Relaxed surfaces of AlSbO3 (R-3)

Miller indices refer to the conventional cell with roughly a = 4.9 Å, c = 21.9 Å. A slab's termination, or an adsorbate's site, needn't be the most stable one. Unless it was free, the lattice is the bulk crystal's, which may come from another functional.

A (0001) slab (4 Al, 12 O and 4 Sb atoms), relaxed in RPBE:
20
Lattice="4.8407 0 0 -2.4203 4.1922 0 0 0 24.9395" pbc="T T F"
Sb 0 0 5.773
O 1.718 0 6.768
O -0.859 1.488 6.768
O 1.561 2.704 6.768
Al 2.42 1.397 7.848
Al 0 2.795 7.848
O 3.122 0 8.928
O 0.859 1.488 8.928
O -1.561 2.704 8.928
Sb 0 0 9.924
Sb 0 2.795 15.016
O 1.561 0.091 16.011
O 3.981 1.306 16.011
O 1.719 2.795 16.011
Al 0 0 17.091
Al 2.42 1.397 17.091
O 3.279 0.091 18.171
O 0.859 1.307 18.171
O 3.123 2.795 18.171
Sb 0 2.795 19.166

A (0001) slab with H added as an adsorbate (12 Al, 1 H, 36 O and 12 Sb atoms, net moment 1 μB), relaxed in RPBE with the first 33 atoms held:
61
Lattice="0 8.3843 0 -7.261 4.1922 0 0 0 24.9395" pbc="T T F"
Sb 0 0 4.523
Sb -2.42 4.192 4.523
Sb -4.841 8.384 4.523
O -0.859 1.488 5.518
O -3.279 2.704 5.518
O -5.543 4.192 5.518
O -0.702 4.192 5.518
O -3.279 5.68 5.518
O -5.7 6.896 5.518
O -0.859 6.896 5.518
O -3.123 8.384 5.518
O -5.7 9.872 5.518
Al -2.42 1.397 6.598
Al -4.841 2.795 6.598
Al 0 2.795 6.598
Al -4.841 5.59 6.598
Al 0 5.59 6.598
Al -2.42 6.987 6.598
O -1.561 2.704 7.678
O -4.139 4.192 7.678
O -6.402 5.68 7.678
O -1.561 5.68 7.678
O -3.981 6.896 7.678
O -6.559 8.384 7.678
O -1.719 8.384 7.678
O -3.981 9.873 7.678
O -6.402 11.088 7.678
Sb 0 0 8.674
Sb -2.42 4.192 8.674
Sb -4.841 8.384 8.674
Sb -4.841 2.795 13.766
Sb 0 2.795 13.766
Sb -2.42 6.987 13.766
O -5.706 4.294 14.725
O -3.287 5.484 14.733
O -0.685 6.985 14.733
O -0.855 1.321 14.782
O -3.127 2.784 14.776
O -0.858 4.281 14.757
O -5.557 6.991 14.782
O -3.273 8.463 14.781
O -5.688 9.689 14.776
Al -2.432 4.19 15.826
Al -4.829 5.589 15.813
Al -0.006 8.374 15.813
Al -7.253 9.791 15.826
Al -2.401 1.401 15.874
Al -4.854 8.37 15.874
O -4.003 4.285 16.916
O -6.405 5.504 16.863
O -1.579 5.53 16.868
O -4.138 6.971 16.916
O -1.548 8.466 16.916
O -3.966 9.663 16.938
O -6.55 11.199 16.916
O -1.759 2.84 16.962
O -6.421 8.533 16.962
H -6.266 5.269 17.79
Sb -2.427 6.998 17.917
Sb -4.824 11.15 17.909
Sb -0.338 3.379 18.266

A (0001) slab with H added as an adsorbate (12 Al, 1 H, 36 O and 12 Sb atoms, net moment 1 μB), relaxed in RPBE with the first 33 atoms held:
61
Lattice="0 8.3843 0 -7.261 4.1922 0 0 0 24.9395" pbc="T T F"
Sb 0 0 4.523
Sb -2.42 4.192 4.523
Sb -4.841 8.384 4.523
O -0.859 1.488 5.518
O -3.279 2.704 5.518
O -5.543 4.192 5.518
O -0.702 4.192 5.518
O -3.279 5.68 5.518
O -5.7 6.896 5.518
O -0.859 6.896 5.518
O -3.123 8.384 5.518
O -5.7 9.872 5.518
Al -2.42 1.397 6.598
Al -4.841 2.795 6.598
Al 0 2.795 6.598
Al -4.841 5.59 6.598
Al 0 5.59 6.598
Al -2.42 6.987 6.598
O -1.561 2.704 7.678
O -4.139 4.192 7.678
O -6.402 5.68 7.678
O -1.561 5.68 7.678
O -3.981 6.896 7.678
O -6.559 8.384 7.678
O -1.719 8.384 7.678
O -3.981 9.873 7.678
O -6.402 11.088 7.678
Sb 0 0 8.674
Sb -2.42 4.192 8.674
Sb -4.841 8.384 8.674
Sb -4.841 2.795 13.766
Sb 0 2.795 13.766
Sb -2.42 6.987 13.766
O -3.28 5.493 14.749
O -3.28 8.481 14.749
O -0.854 1.305 14.761
O -3.118 2.795 14.753
O -5.7 4.284 14.765
O -0.854 4.285 14.761
O -5.551 6.987 14.773
O -0.7 6.987 14.76
O -5.701 9.69 14.765
Al -2.417 1.396 15.84
Al -2.417 4.194 15.84
Al -4.833 5.587 15.836
Al -0.002 5.592 15.844
Al -4.834 8.387 15.837
Al -0.002 8.381 15.843
O -1.723 2.795 16.906
O -3.981 4.283 16.914
O -6.397 5.49 16.94
O -1.563 5.503 16.916
O -4.125 6.987 16.894
O -6.397 8.483 16.939
O -1.562 8.471 16.916
O -3.981 9.691 16.915
O -6.555 11.179 16.922
Sb -4.833 2.795 17.917
Sb -7.216 6.986 17.919
Sb -2.425 6.987 17.917
H -5.856 7.005 19.271

A (0001) slab (12 Al, 36 O and 12 Sb atoms), relaxed in RPBE with the first 33 atoms held:
60
Lattice="0 8.3843 0 -7.261 4.1922 0 0 0 24.9395" pbc="T T F"
Sb 0 0 4.523
Sb -2.42 4.192 4.523
Sb -4.841 8.384 4.523
O -0.859 1.488 5.518
O -3.279 2.704 5.518
O -5.543 4.192 5.518
O -0.702 4.192 5.518
O -3.279 5.68 5.518
O -5.7 6.896 5.518
O -0.859 6.896 5.518
O -3.123 8.384 5.518
O -5.7 9.872 5.518
Al -2.42 1.397 6.598
Al -4.841 2.795 6.598
Al 0 2.795 6.598
Al -4.841 5.59 6.598
Al 0 5.59 6.598
Al -2.42 6.987 6.598
O -1.561 2.704 7.678
O -4.139 4.192 7.678
O -6.402 5.68 7.678
O -1.561 5.68 7.678
O -3.981 6.896 7.678
O -6.559 8.384 7.678
O -1.719 8.384 7.678
O -3.981 9.873 7.678
O -6.402 11.088 7.678
Sb 0 0 8.674
Sb -2.42 4.192 8.674
Sb -4.841 8.384 8.674
Sb -4.841 2.795 13.766
Sb 0 2.795 13.766
Sb -2.42 6.987 13.766
O -0.86 1.307 14.761
O -3.122 2.796 14.761
O -5.7 4.283 14.762
O -0.859 4.283 14.762
O -3.28 5.5 14.762
O -5.543 6.988 14.761
O -0.703 6.988 14.762
O -3.28 8.476 14.76
O -5.701 9.692 14.761
Al -0.001 0.001 15.84
Al -2.421 1.398 15.841
Al -2.421 4.193 15.842
Al -4.841 5.59 15.841
Al -0.001 5.59 15.842
Al -4.841 8.385 15.841
O -1.719 2.796 16.921
O -3.982 4.284 16.921
O -6.403 5.5 16.921
O -1.561 5.499 16.922
O -4.139 6.988 16.92
O -6.402 8.476 16.921
O -1.562 8.476 16.92
O -3.982 9.693 16.92
O -6.56 11.18 16.921
Sb -4.841 2.796 17.916
Sb 0 2.796 17.916
Sb -2.421 6.988 17.916

A (0001) slab (4 Al, 12 O and 4 Sb atoms), relaxed in r2SCAN:
20
Lattice="4.8407 0 0 -2.4203 4.1922 0 0 0 24.854" pbc="T T F"
Sb 0 0 6.803
O 1.706 0 7.778
O -0.853 1.478 7.778
O 1.567 2.715 7.778
Al 2.42 1.397 8.822
Al 0 2.795 8.823
O 3.134 0 9.866
O 0.854 1.478 9.866
O 3.273 2.714 9.866
Sb 0 0 10.841
Sb 0 2.795 14.013
O 1.567 0.081 14.988
O 3.987 1.317 14.988
O 1.707 2.794 14.988
Al 0 0 16.031
Al 2.42 1.397 16.032
O 3.274 0.08 17.076
O 0.853 1.317 17.076
O 3.134 2.795 17.076
Sb 0 2.795 18.051

A (0001) slab with CO added as an adsorbate (12 Al, 1 C, 37 O and 12 Sb atoms), relaxed in r2SCAN with the first 30 atoms held:
62
Lattice="0 8.3843 0 -7.261 4.1922 0 0 0 24.854" pbc="T T F"
Sb 0 0 5.553
Sb -2.42 4.192 5.553
Sb -4.841 8.384 5.553
O -0.853 1.478 6.528
O -3.274 2.715 6.528
O -5.555 4.192 6.528
O -0.714 4.192 6.528
O -3.273 5.67 6.528
O -5.694 6.907 6.528
O -0.853 6.907 6.528
O -3.134 8.384 6.528
O -5.694 9.862 6.528
Al -2.42 1.397 7.572
Al -4.841 2.795 7.573
Al 0 2.795 7.573
Al -4.841 5.59 7.572
Al 0 5.59 7.572
Al -2.42 6.987 7.573
O -1.567 2.714 8.616
O -4.127 4.193 8.616
O -6.407 5.67 8.616
O -1.567 5.67 8.616
O -3.988 6.906 8.616
O -6.547 8.385 8.616
O -1.707 8.385 8.616
O -3.987 9.862 8.616
O -6.408 11.098 8.616
Sb 0 0 9.591
Sb -2.42 4.192 9.591
Sb -4.841 8.384 9.591
Sb -0.082 2.795 12.755
Sb -2.501 6.987 12.756
Sb -4.921 11.18 12.756
O -0.936 1.317 13.73
O -3.215 2.795 13.732
O -5.775 4.273 13.733
O -0.935 4.273 13.731
O -3.356 5.51 13.731
O -5.636 6.987 13.729
O -0.796 6.987 13.733
O -3.354 8.464 13.733
O -5.776 9.702 13.731
Al -2.502 4.193 14.776
Al -4.923 5.59 14.776
Al -0.083 5.59 14.776
Al -4.923 8.384 14.774
Al -0.083 8.385 14.776
Al -2.502 9.782 14.776
O -1.789 2.795 15.82
O -4.069 4.273 15.819
O -6.491 5.51 15.818
O -1.65 5.509 15.819
O -4.21 6.987 15.818
O -6.49 8.465 15.818
O -1.649 8.465 15.819
O -4.07 9.701 15.819
O -6.63 11.179 15.821
Sb -0.082 2.795 16.793
Sb -2.503 6.987 16.796
Sb -4.922 11.179 16.793
O -3.659 6.988 21.376
C -4.562 6.995 22.05

A (0001) slab (12 Al, 36 O and 12 Sb atoms), relaxed in r2SCAN with the first 30 atoms held:
60
Lattice="0 8.3843 0 -7.261 4.1922 0 0 0 24.854" pbc="T T F"
Sb 0 0 5.553
Sb -2.42 4.192 5.553
Sb -4.841 8.384 5.553
O -0.853 1.478 6.528
O -3.274 2.715 6.528
O -5.555 4.192 6.528
O -0.714 4.192 6.528
O -3.273 5.67 6.528
O -5.694 6.907 6.528
O -0.853 6.907 6.528
O -3.134 8.384 6.528
O -5.694 9.862 6.528
Al -2.42 1.397 7.572
Al -4.841 2.795 7.573
Al 0 2.795 7.573
Al -4.841 5.59 7.572
Al 0 5.59 7.572
Al -2.42 6.987 7.573
O -1.567 2.714 8.616
O -4.127 4.193 8.616
O -6.407 5.67 8.616
O -1.567 5.67 8.616
O -3.988 6.906 8.616
O -6.547 8.385 8.616
O -1.707 8.385 8.616
O -3.987 9.862 8.616
O -6.408 11.098 8.616
Sb 0 0 9.591
Sb -2.42 4.192 9.591
Sb -4.841 8.384 9.591
Sb -0.061 2.794 12.747
Sb -2.481 6.986 12.748
Sb -4.901 11.179 12.747
O -0.915 1.316 13.721
O -3.195 2.794 13.722
O -5.755 4.272 13.722
O -0.914 4.272 13.722
O -3.336 5.508 13.721
O -5.616 6.986 13.721
O -0.774 6.986 13.722
O -3.335 8.465 13.722
O -5.756 9.701 13.721
Al -2.482 4.191 14.765
Al -4.902 5.589 14.766
Al -0.061 5.589 14.766
Al -4.902 8.384 14.765
Al -0.061 8.384 14.765
Al -2.482 9.781 14.766
O -1.768 2.794 15.81
O -4.049 4.271 15.809
O -6.47 5.509 15.809
O -1.629 5.508 15.809
O -4.189 6.986 15.809
O -6.469 8.463 15.809
O -1.628 8.464 15.809
O -4.05 9.701 15.809
O -6.608 11.178 15.81
Sb -0.061 2.794 16.786
Sb -2.482 6.986 16.783
Sb -4.902 11.178 16.786

A (0001) slab (12 Al, 36 O and 12 Sb atoms), relaxed in HSE06+D4 with the first 30 atoms held:
60
Lattice="0 8.3843 0 -7.261 4.1922 0 0 0 24.854" pbc="T T F"
Sb 0 0 5.553
Sb -2.42 4.192 5.553
Sb -4.841 8.384 5.553
O -0.853 1.478 6.528
O -3.274 2.715 6.528
O -5.555 4.192 6.528
O -0.714 4.192 6.528
O -3.273 5.67 6.528
O -5.694 6.907 6.528
O -0.853 6.907 6.528
O -3.134 8.384 6.528
O -5.694 9.862 6.528
Al -2.42 1.397 7.572
Al -4.841 2.795 7.573
Al 0 2.795 7.573
Al -4.841 5.59 7.572
Al 0 5.59 7.572
Al -2.42 6.987 7.573
O -1.567 2.714 8.616
O -4.127 4.193 8.616
O -6.407 5.67 8.616
O -1.567 5.67 8.616
O -3.988 6.906 8.616
O -6.547 8.385 8.616
O -1.707 8.385 8.616
O -3.987 9.862 8.616
O -6.408 11.098 8.616
Sb 0 0 9.591
Sb -2.42 4.192 9.591
Sb -4.841 8.384 9.591
Sb -4.841 2.795 12.269
Sb 0 2.795 12.269
Sb -2.42 6.987 12.269
O -0.854 1.319 13.229
O -3.136 2.794 13.229
O -5.692 4.272 13.229
O -0.851 4.272 13.229
O -3.274 5.511 13.229
O -5.556 6.986 13.229
O -0.715 6.986 13.229
O -3.272 8.464 13.229
O -5.694 9.703 13.229
Al 0 0 14.266
Al -2.42 1.397 14.268
Al -2.42 4.192 14.266
Al -4.841 5.59 14.268
Al 0 5.59 14.268
Al -4.841 8.384 14.266
O -1.704 2.795 15.306
O -3.988 4.27 15.306
O -6.409 5.511 15.306
O -1.569 5.511 15.306
O -4.124 6.987 15.306
O -6.409 8.463 15.306
O -1.568 8.463 15.306
O -3.989 9.703 15.306
O -6.545 11.18 15.306
Sb -4.841 2.795 16.268
Sb 0 2.795 16.268
Sb -2.42 6.987 16.268
